Relaxed structures from a DFT study of these cases:
- interstitial I in Ir (Fm-3m)
- a neutral Ir vacancy in Ir (Fm-3m)
- I trapped at a vacancy in Ir (Fm-3m)
- I migration by the interstitial mechanism in Ir (Fm-3m); on the way I takes a site of Ir and pushes that atom out

They can include metastable forms, forms that only their symmetry keeps from distorting, and reference structures, such as a clean host or a free molecule. Many lattices were held, and may come from another functional. Learned potentials proposed many of the starting structures, and made any amorphous part.

A supercell (1 I and 108 Ir atoms), relaxed in r2SCAN:
109
Lattice="0 -11.5584 0 -11.5584 0 0 0 0 -11.5584" pbc="T T T"
I -9.633 -9.634 -9.633
Ir -7.27 -9.633 -9.632
Ir -3.853 -9.633 -9.632
Ir -0.436 -9.633 -9.632
Ir -5.721 -7.63 -9.632
Ir -1.985 -7.63 -9.632
Ir -9.632 -7.271 -9.632
Ir -3.853 -5.761 -9.632
Ir -7.63 -5.721 -9.632
Ir -0.075 -5.721 -9.632
Ir -9.632 -3.854 -9.632
Ir -5.76 -3.854 -9.632
Ir -1.945 -3.854 -9.632
Ir -7.629 -1.986 -9.632
Ir -0.076 -1.986 -9.632
Ir -3.853 -1.946 -9.632
Ir -9.632 -0.437 -9.632
Ir -5.72 -0.076 -9.632
Ir -1.985 -0.077 -9.632
Ir -7.7 -7.701 -7.7
Ir -3.853 -7.692 -7.692
Ir -0.005 -7.701 -7.7
Ir -5.767 -5.768 -7.696
Ir -1.938 -5.768 -7.696
Ir -7.691 -3.853 -7.692
Ir -3.853 -3.853 -7.704
Ir -0.014 -3.853 -7.691
Ir -5.767 -1.939 -7.696
Ir -1.938 -1.939 -7.696
Ir -7.7 -0.006 -7.7
Ir -3.853 -0.015 -7.691
Ir -0.005 -0.006 -7.7
Ir -5.72 -9.633 -7.629
Ir -1.985 -9.633 -7.629
Ir -9.632 -5.721 -7.63
Ir -9.632 -1.986 -7.629
Ir -9.632 -9.633 -7.271
Ir -3.853 -9.633 -5.76
Ir -5.767 -7.696 -5.767
Ir -1.938 -7.696 -5.767
Ir -7.696 -5.768 -5.767
Ir -3.853 -5.775 -5.774
Ir -0.009 -5.768 -5.767
Ir -9.632 -3.854 -5.76
Ir -5.774 -3.853 -5.774
Ir -1.931 -3.853 -5.774
Ir -7.696 -1.939 -5.767
Ir -3.853 -1.932 -5.774
Ir -0.01 -1.939 -5.767
Ir -5.767 -0.01 -5.767
Ir -1.938 -0.01 -5.767
Ir -7.629 -9.633 -5.721
Ir -0.075 -9.633 -5.72
Ir -9.632 -7.63 -5.721
Ir -9.632 -0.076 -5.72
Ir -9.632 -9.633 -3.853
Ir -5.76 -9.633 -3.853
Ir -1.945 -9.633 -3.853
Ir -7.691 -7.692 -3.853
Ir -3.852 -7.705 -3.853
Ir -0.014 -7.692 -3.853
Ir -9.632 -5.761 -3.853
Ir -5.774 -5.775 -3.853
Ir -1.931 -5.775 -3.853
Ir -7.704 -3.853 -3.853
Ir -3.852 -3.853 -3.853
Ir -0.001 -3.853 -3.853
Ir -9.632 -1.946 -3.853
Ir -5.774 -1.932 -3.853
Ir -1.931 -1.932 -3.853
Ir -7.691 -0.015 -3.853
Ir -3.853 -0.002 -3.853
Ir -0.014 -0.015 -3.853
Ir -7.629 -9.633 -1.985
Ir -0.076 -9.633 -1.985
Ir -9.632 -7.63 -1.985
Ir -9.631 -0.077 -1.985
Ir -3.853 -9.633 -1.946
Ir -5.767 -7.696 -1.938
Ir -1.938 -7.696 -1.938
Ir -7.696 -5.768 -1.938
Ir -3.852 -5.775 -1.931
Ir -0.009 -5.768 -1.938
Ir -9.632 -3.854 -1.946
Ir -5.774 -3.853 -1.931
Ir -1.931 -3.853 -1.931
Ir -7.695 -1.939 -1.938
Ir -3.853 -1.932 -1.931
Ir -0.009 -1.939 -1.938
Ir -5.767 -0.01 -1.938
Ir -1.938 -0.01 -1.938
Ir -9.632 -9.633 -0.436
Ir -5.72 -9.633 -0.076
Ir -1.985 -9.633 -0.076
Ir -9.632 -5.721 -0.076
Ir -9.632 -1.986 -0.076
Ir -7.7 -7.701 -0.005
Ir -3.853 -7.692 -0.014
Ir -0.005 -7.701 -0.005
Ir -5.767 -5.768 -0.01
Ir -1.938 -5.768 -0.01
Ir -7.691 -3.853 -0.014
Ir -3.853 -3.853 -0.001
Ir -0.014 -3.853 -0.014
Ir -5.767 -1.939 -0.01
Ir -1.938 -1.939 -0.01
Ir -7.7 -0.006 -0.006
Ir -3.853 -0.015 -0.014
Ir -0.005 -0.006 -0.005

A supercell (1 I and 107 Ir atoms), relaxed in r2SCAN:
108
Lattice="0 -11.5584 0 -11.5584 0 0 0 0 -11.5584" pbc="T T T"
Ir -7.698 -9.628 -9.628
Ir -3.86 -9.628 -9.628
Ir 0 -9.59 -9.589
Ir -9.628 -7.699 -9.628
Ir -5.779 -7.706 -9.628
Ir -1.931 -7.699 -9.628
Ir -7.705 -5.78 -9.628
Ir -3.853 -5.78 -9.628
Ir 0 -5.78 -9.633
Ir -9.628 -3.861 -9.628
Ir -5.779 -3.854 -9.628
Ir -1.931 -3.861 -9.628
Ir 0 -1.97 -9.589
Ir -7.698 -1.932 -9.628
Ir -3.86 -1.932 -9.628
Ir -9.589 -0.001 -9.589
Ir -5.779 -0.001 -9.633
Ir -1.97 -0.001 -9.589
Ir -9.628 -9.628 -7.699
Ir -5.779 -9.628 -7.705
Ir -1.931 -9.628 -7.699
Ir -7.703 -7.704 -7.703
Ir -3.855 -7.704 -7.703
Ir 0 -7.685 -7.684
Ir -9.627 -5.78 -7.705
Ir -5.779 -5.78 -7.704
Ir -1.931 -5.78 -7.705
Ir -7.703 -3.856 -7.703
Ir -3.855 -3.856 -7.703
Ir 0 -3.875 -7.685
Ir -9.627 -1.932 -7.698
Ir -5.779 -1.932 -7.705
Ir -1.931 -1.932 -7.698
Ir -7.684 -0.001 -7.684
Ir -3.874 -0.001 -7.685
Ir 0 -0.001 -7.713
Ir -7.705 -9.628 -5.779
Ir -3.853 -9.628 -5.779
Ir 0 -9.634 -5.779
Ir -9.627 -7.706 -5.779
Ir -5.779 -7.704 -5.779
Ir -1.931 -7.706 -5.779
Ir -7.703 -5.78 -5.779
Ir -3.855 -5.78 -5.779
Ir 0 -5.78 -5.779
Ir -9.627 -3.854 -5.779
Ir -5.779 -3.856 -5.779
Ir -1.931 -3.854 -5.779
Ir -7.705 -1.932 -5.779
Ir -3.853 -1.932 -5.779
Ir 0 -1.927 -5.779
Ir -9.633 -0.001 -5.779
Ir -5.779 -0.001 -5.779
Ir -1.925 -0.001 -5.779
Ir -9.628 -9.629 -3.86
Ir -5.779 -9.628 -3.853
Ir -1.931 -9.628 -3.86
Ir -7.703 -7.704 -3.855
Ir -3.855 -7.704 -3.855
Ir 0 -7.685 -3.874
Ir -9.627 -5.78 -3.853
Ir -5.779 -5.78 -3.855
Ir -1.931 -5.78 -3.853
Ir -7.703 -3.856 -3.855
Ir -3.855 -3.856 -3.856
Ir 0 -3.875 -3.874
Ir -9.627 -1.932 -3.86
Ir -5.779 -1.932 -3.853
Ir -1.931 -1.932 -3.86
Ir -7.684 -0.001 -3.874
Ir -3.874 -0.001 -3.874
Ir 0 -0.001 -3.847
Ir 0 -9.59 -1.97
Ir 0 -1.97 -1.97
Ir -9.589 -0.001 -1.97
Ir -1.97 -0.001 -1.97
Ir -7.698 -9.628 -1.931
Ir -3.86 -9.628 -1.931
Ir -9.628 -7.699 -1.931
Ir -5.779 -7.706 -1.931
Ir -1.931 -7.699 -1.931
Ir -7.705 -5.78 -1.931
Ir -3.853 -5.78 -1.931
Ir 0 -5.78 -1.926
Ir -9.628 -3.861 -1.931
Ir -5.779 -3.854 -1.931
Ir -1.931 -3.861 -1.931
Ir -7.698 -1.932 -1.931
Ir -3.86 -1.932 -1.931
Ir -5.779 -0.001 -1.926
Ir -9.589 -9.59 0
Ir -5.779 -9.634 0
Ir -1.969 -9.59 0
Ir -7.684 -7.685 0
Ir -3.874 -7.685 0
Ir 0 -7.713 0
Ir -9.633 -5.78 0
Ir -5.779 -5.78 0
Ir -1.925 -5.78 0
Ir -7.684 -3.875 0
Ir -3.874 -3.875 0
Ir 0 -3.847 0
Ir -9.589 -1.97 0
Ir -1.97 -1.971 0
Ir -5.779 -1.926 0
Ir -7.712 -0.001 0
Ir -3.847 -0.001 0
I -0.001 -0.003 0
